Relaxed structures: V10Mo

Films of V10Mo with (001) faces were cut to different thicknesses. Each has the bulk's composition, and bare surfaces. Indices refer to the conventional cell of the ordered crystal (C2/m). On the cubic axes of the simpler crystal in which V and Mo aren't told apart, (001) is of the type {433}. The in-plane lattice was held at the bulk's, and all atoms relaxed.

The (001) surface of V10Mo (C2/m), 5.6 Å film, relaxed in r2SCAN:
11
Lattice="4.2511 0 0 -2.1256 6.201 0 0 0 18.0695" pbc="T T F"
V 2.126 3.222 6.764
V 2.126 0.654 7.104
V 0 4.383 7.591
V 0 1.79 8.008
V 2.126 5.473 8.518
Mo 2.126 2.923 9.035
V 2.126 0.374 9.552
V 0 4.056 10.061
V 0 1.464 10.478
V 2.126 5.193 10.965
V 2.126 2.625 11.305

The (001) surface of V10Mo (C2/m), 5.6 Å film, relaxed in PBEsol:
11
Lattice="4.2091 0 0 -2.1046 6.1512 0 0 0 18.0695" pbc="T T F"
V 2.105 3.211 6.762
V 2.105 0.65 7.114
V 0 4.347 7.593
V 0 1.773 8.014
V 2.105 5.43 8.512
Mo 2.105 2.9 9.035
V 2.105 0.37 9.558
V 0 4.027 10.056
V 0 1.452 10.476
V 2.105 5.149 10.955
V 2.105 2.588 11.307

The (001) surface of V10Mo (C2/m), 11.2 Å film, relaxed in r2SCAN:
22
Lattice="4.2511 0 0 -2.1256 6.201 0 0 0 23.6546" pbc="T T F"
V 2.126 3.164 6.786
V 2.126 0.567 7.155
V 0 4.345 7.595
V 0 1.813 8.027
V 2.126 5.462 8.45
Mo 2.126 2.876 9.086
V 2.126 0.333 9.527
V 0 4.03 10.076
V 0 1.413 10.601
V 2.126 5.117 11.111
V 2.126 2.558 11.604
V 2.126 0.011 12.051
V 0 3.653 12.544
V 0 1.156 13.053
V 2.126 4.74 13.579
V 2.126 2.236 14.128
Mo 0 5.894 14.569
V 0 3.308 15.205
V 0 0.756 15.628
V 2.126 4.425 16.06
V 2.126 2.002 16.5
V 0 5.606 16.868

The (001) surface of V10Mo (C2/m), 11.2 Å film, relaxed in PBEsol:
22
Lattice="4.2091 0 0 -2.1046 6.1512 0 0 0 23.6546" pbc="T T F"
V 2.105 3.154 6.797
V 2.105 0.595 7.167
V 0 4.313 7.604
V 0 1.801 8.042
V 2.105 5.42 8.467
Mo 2.105 2.857 9.098
V 2.105 0.335 9.537
V 0 4.002 10.082
V 0 1.398 10.599
V 2.105 5.075 11.101
V 2.105 2.54 11.603
V 2.105 0.008 12.052
V 0 3.624 12.554
V 0 1.15 13.055
V 2.105 4.698 13.573
V 2.105 2.213 14.118
Mo 0 5.843 14.556
V 0 3.28 15.187
V 0 0.747 15.612
V 2.105 4.387 16.05
V 2.105 1.954 16.488
V 0 5.545 16.857

The (001) surface of V10Mo (C2/m), 16.8 Å film, relaxed in r2SCAN:
33
Lattice="4.2511 0 0 -2.1256 6.201 0 0 0 29.2398" pbc="T T F"
V 2.126 3.18 6.771
V 2.126 0.582 7.119
V 0 4.362 7.582
V 0 1.808 8.009
V 2.126 5.471 8.446
Mo 2.126 2.881 9.059
V 2.126 0.338 9.508
V 0 4.037 10.055
V 0 1.417 10.565
V 2.126 5.132 11.096
V 2.126 2.562 11.551
V 2.126 0.004 12.066
V 0 3.64 12.534
V 0 1.154 13.039
V 2.126 4.751 13.587
V 2.126 2.216 14.113
Mo 0 5.847 14.62
V 0 3.276 15.127
V 0 0.741 15.652
V 2.126 4.338 16.2
V 2.126 1.853 16.706
V 0 5.488 17.174
V 0 2.931 17.689
V 0 0.36 18.144
V 2.126 4.075 18.674
V 2.126 1.456 19.185
V 0 5.155 19.732
Mo 0 2.611 20.181
V 0 0.021 20.794
V 2.126 3.684 21.23
V 2.126 1.13 21.657
V 0 4.911 22.121
V 0 2.312 22.469

The (001) surface of V10Mo (C2/m), 16.8 Å film, relaxed in PBEsol:
33
Lattice="4.2091 0 0 -2.1046 6.1512 0 0 0 29.2398" pbc="T T F"
V 2.105 3.175 6.794
V 2.105 0.616 7.148
V 0 4.332 7.609
V 0 1.803 8.04
V 2.105 5.431 8.48
Mo 2.105 2.865 9.088
V 2.105 0.346 9.533
V 0 4.013 10.077
V 0 1.408 10.583
V 2.105 5.094 11.103
V 2.105 2.546 11.572
V 2.105 0.007 12.074
V 0 3.617 12.555
V 0 1.142 13.054
V 2.105 4.711 13.592
V 2.105 2.198 14.113
Mo 0 5.8 14.62
V 0 3.25 15.126
V 0 0.737 15.648
V 2.105 4.306 16.186
V 2.105 1.832 16.685
V 0 5.441 17.166
V 0 2.902 17.667
V 0 0.355 18.137
V 2.105 4.04 18.657
V 2.105 1.435 19.163
V 0 5.103 19.707
Mo 0 2.583 20.152
V 0 0.017 20.76
V 2.105 3.645 21.2
V 2.105 1.116 21.631
V 0 4.832 22.091
V 0 2.273 22.446
